Relaxed surfaces of Ga2O3 (C2/m)

Miller indices refer to the conventional cell with roughly a = 12.2 Å, b = 3.0 Å, c = 5.8 Å, beta = 103.8°. A slab's termination, or an adsorbate's site, needn't be the most stable one. Unless it was free, the lattice is the bulk crystal's, which may come from another functional.

A (100) slab (12 Ga and 18 O atoms), relaxed in r2SCAN+rVV10:
30
Lattice="3.0324 0 0 0 5.7963 0 0 0 29.8947" pbc="T T F"
O 0 3.089 6.993
O 0 5.594 7.011
Ga 1.516 4.339 7.261
Ga 0 1.447 7.871
O 1.516 1.459 8.933
O 1.516 4.318 9.15
Ga 0 4.351 10.171
Ga 1.516 1.367 10.879
O 0 0.168 11.013
O 0 2.737 11.076
O 1.516 1.577 12.904
O 1.516 4.171 12.971
Ga 0 2.951 13.079
Ga 1.516 5.775 13.855
O 0 0.014 14.891
O 0 2.843 15.004
Ga 1.516 2.879 16.04
Ga 0 5.702 16.816
O 1.516 4.483 16.924
O 1.516 1.28 16.991
O 0 0.12 18.819
O 0 2.689 18.882
Ga 1.516 1.49 19.016
Ga 0 4.303 19.724
O 1.516 4.336 20.744
O 1.516 1.398 20.961
Ga 0 1.41 22.024
Ga 1.516 4.315 22.634
O 0 3.06 22.884
O 0 5.565 22.902

A (100) slab (16 Ga and 24 O atoms), relaxed in r2SCAN+rVV10 with the first 12 atoms held:
40
Lattice="3.0324 0 0 0 5.7963 0 0 0 35.8215" pbc="T T F"
O 0 0.022 14.904
O 0 2.835 14.991
Ga 1.516 2.875 16.025
Ga 0 5.686 16.831
O 1.516 4.478 16.909
O 1.516 1.287 16.998
O 0 0.114 18.823
O 0 2.72 18.912
Ga 1.516 1.512 18.991
Ga 0 4.323 19.797
O 1.516 4.362 20.831
O 1.516 1.38 20.917
O 0 3.09 6.989
O 0 5.595 7.007
Ga 1.516 4.34 7.256
Ga 0 1.449 7.868
O 1.516 1.46 8.931
O 1.516 4.318 9.146
Ga 0 4.351 10.166
Ga 1.516 1.364 10.878
O 0 0.167 11.008
O 0 2.739 11.074
O 1.516 1.575 12.9
O 1.516 4.176 12.974
Ga 0 2.954 13.071
Ga 1.516 5.779 13.865
Ga 0 1.419 21.957
O 0 3.022 22.847
Ga 1.516 4.244 22.751
O 0 5.622 22.921
O 1.516 4.459 24.747
O 1.516 1.234 24.813
Ga 0 0.037 24.944
Ga 1.516 2.847 25.656
O 0 2.88 26.675
O 0 5.738 26.891
Ga 1.516 5.749 27.953
Ga 0 2.858 28.565
O 1.516 1.603 28.815
O 1.516 4.108 28.833
